Relaxed structures: Fm-3m CdF2(111) on P-3m1 TiS2(0001)

3 cells of CdF2(111) on 4 of TiS2(0001), with [11-2] along [11-20]; the film is strained by +3.6% and +3.6% in the plane and −4.1% along its normal. The learned potential PET-MAD placed the film on the substrate, for up to three pairs of terminations. DFT then relaxed up to 6 Å on each side of the interface, with the rest of the substrate held and the rest of the film rigid, and the same atoms of each slab alone.

The interface (18 Cd, 36 F, 32 S and 16 Ti atoms), relaxed in r2SCAN+rVV10:
102
Lattice="6.8243 0 0 -3.4122 5.9101 0 0 0 51.84" pbc="T T F"
S 1.704 0.979 6.527
S 5.116 0.979 6.527
S -0.002 3.934 6.527
S 3.41 3.934 6.527
Ti 1.701 2.942 7.939
Ti 5.113 2.942 7.939
Ti -0.005 5.897 7.939
Ti 3.407 5.897 7.939
S -0.002 1.965 9.343
S 3.411 1.965 9.343
S -1.708 4.92 9.343
S 1.704 4.92 9.343
S 1.706 0.985 12.253
S 5.118 0.985 12.253
S 0 3.94 12.253
S 3.412 3.94 12.253
Ti 0 0 13.66
Ti 3.412 0 13.66
Ti -1.706 2.955 13.66
Ti 1.706 2.955 13.66
S 0 1.97 15.066
S 3.412 1.97 15.066
S -1.706 4.925 15.066
S 1.706 4.925 15.066
S 1.706 0.985 17.977
S 5.118 0.985 17.977
S 0 3.94 17.977
S 3.412 3.94 17.977
Ti 0 0 19.383
Ti 3.412 0 19.383
Ti -1.706 2.955 19.383
Ti 1.706 2.955 19.383
S 0 1.97 20.79
S 3.412 1.97 20.79
S -1.706 4.925 20.79
S 1.706 4.925 20.79
S 1.722 1.004 23.71
S 5.127 1.007 23.707
S 3.421 3.95 23.711
S 0.015 3.956 23.715
Ti 0.017 0.02 25.118
Ti 3.422 0.011 25.112
Ti -1.696 2.964 25.111
Ti 1.718 2.976 25.113
S -0.002 1.984 26.517
S 3.43 1.99 26.549
S 1.722 4.928 26.51
S -1.689 4.958 26.502
F 4.743 0.149 29.11
F 1.341 2.086 29.102
F -2.097 4.024 29.129
Cd 3.598 2.082 29.726
Cd 0.189 0.12 29.781
Cd 0.193 4.052 29.785
F 2.456 0.093 30.456
F -0.917 2.087 30.477
F 2.445 4.077 30.463
F 0.196 0.111 32.031
F 3.599 2.085 31.983
F 0.191 4.061 32.036
Cd 2.469 0.12 32.719
Cd -0.952 2.086 32.724
Cd 2.468 4.051 32.72
F 4.738 0.125 33.427
F 1.335 2.085 33.426
F -2.089 4.047 33.427
F 2.466 0.115 34.967
F -0.947 2.086 34.967
F 2.466 4.056 34.967
Cd 4.74 0.116 35.683
Cd 1.328 2.086 35.683
Cd -2.084 4.056 35.683
F 0.191 0.116 36.4
F 3.603 2.086 36.4
F 0.191 4.056 36.4
F 4.74 0.115 37.944
F 1.328 2.086 37.944
F -2.084 4.056 37.944
Cd 0.19 0.116 38.66
Cd 3.603 2.086 38.66
Cd 0.19 4.056 38.66
F 2.465 0.116 39.377
F -0.947 2.086 39.377
F 2.465 4.056 39.377
F 0.191 0.116 40.91
F 3.603 2.086 40.91
F 0.191 4.056 40.91
Cd 2.466 0.116 41.631
Cd -0.946 2.087 41.631
Cd 2.466 4.056 41.631
F 4.741 0.116 42.331
F 1.328 2.086 42.331
F -2.084 4.056 42.331
F 2.467 0.119 43.878
F -0.945 2.089 43.878
F 2.467 4.059 43.878
Cd 4.743 0.118 44.607
Cd 1.331 2.089 44.607
Cd -2.081 4.059 44.607
F 0.191 0.119 45.302
F 3.604 2.089 45.302
F 0.191 4.059 45.302

The strained slab of Fm-3m CdF2(111) alone (18 Cd and 36 F atoms), relaxed in r2SCAN+rVV10:
54
Lattice="6.8243 0 0 -3.4122 5.9101 0 0 0 30.24" pbc="T T F"
F 4.745 0.117 7.005
F 1.332 2.087 7.005
F -2.08 4.056 7.005
Cd 0.195 0.117 7.703
Cd 3.608 2.086 7.703
Cd 0.195 4.056 7.703
F 2.47 0.116 8.407
F -0.942 2.087 8.407
F 2.47 4.057 8.408
F 0.195 0.115 9.961
F 3.607 2.086 9.961
F 0.195 4.055 9.961
Cd 2.469 0.115 10.665
Cd -0.943 2.085 10.665
Cd 2.469 4.055 10.666
F 4.743 0.116 11.374
F 1.331 2.085 11.374
F -2.08 4.055 11.374
F 2.469 0.115 12.915
F -0.943 2.085 12.915
F 2.469 4.055 12.915
Cd 4.743 0.116 13.631
Cd 1.331 2.086 13.631
Cd -2.081 4.056 13.631
F 0.194 0.115 14.347
F 3.606 2.085 14.347
F 0.194 4.055 14.347
F 4.744 0.115 15.891
F 1.331 2.085 15.891
F -2.081 4.055 15.891
Cd 0.194 0.116 16.607
Cd 3.606 2.086 16.607
Cd 0.194 4.056 16.607
F 2.469 0.115 17.324
F -0.944 2.085 17.324
F 2.469 4.055 17.324
F 0.194 0.116 18.857
F 3.606 2.086 18.857
F 0.194 4.056 18.857
Cd 2.469 0.116 19.579
Cd -0.943 2.086 19.579
Cd 2.469 4.056 19.579
F 4.744 0.116 20.279
F 1.332 2.086 20.279
F -2.08 4.056 20.279
F 2.471 0.118 21.825
F -0.941 2.088 21.825
F 2.471 4.058 21.825
Cd 4.746 0.118 22.554
Cd 1.334 2.088 22.554
Cd -2.078 4.058 22.554
F 0.195 0.118 23.25
F 3.607 2.088 23.25
F 0.195 4.058 23.25
